Relaxed crystal structures

Y2Rh2Sn (P4/mbm), relaxed in PBE:
{"group": "P4/mbm", "cell": {"a": 7.449, "c": 3.842}, "sites": [["Y", "4g", 0.1714, 0.6714, 0], ["Rh", "4h", 0.367, 0.867, 0.5], ["Sn", "2b", 0, 0, 0.5]]}

Zr2Co2Sn (P4/mbm), relaxed in PBE:
{"group": "P4/mbm", "cell": {"a": 7.18, "c": 3.307}, "sites": [["Zr", "4g", 0.1687, 0.6687, 0], ["Co", "4h", 0.3728, 0.8728, 0.5], ["Sn", "2b", 0, 0, 0.5]]}

Zr2Ir2Sn (P4/mbm), relaxed in PBE:
{"group": "P4/mbm", "cell": {"a": 7.764, "c": 3.197}, "sites": [["Zr", "4g", 0.1635, 0.6635, 0], ["Ir", "4h", 0.3691, 0.8691, 0.5], ["Sn", "2b", 0, 0, 0.5]]}
